Relaxed point defects in SrCaNi4 (F-43m)

Each is one defect in a periodic cell, named by the atoms that it adds and removes. Nearby atoms may have rearranged, and its site needn't be the most stable one. Unless it was free, the lattice is the bulk crystal's, which may come from another functional.

One interstitial H atom (Ca2HNi8Sr2, net moment 0.9 μB), relaxed in r2SCAN with the lattice free:
13
Lattice="-3.6536 0 3.6536 3.6536 0 3.6536 0 7.303 0" pbc="T T T"
Ni -0.854 0.829 2.745
Ni 0.921 6.374 2.685
Sr 0.004 3.641 3.602
Ni 0.861 0.829 4.46
Ni 2.8 2.816 4.46
Ni -2.732 4.574 4.52
Ni -0.914 6.374 4.52
Ca -1.823 1.822 5.429
H 1.83 1.822 5.429
Ca 1.83 5.474 5.429
Ni -0.914 4.574 6.338
Ni 0.861 2.816 6.398
Sr 0.004 0.004 7.256
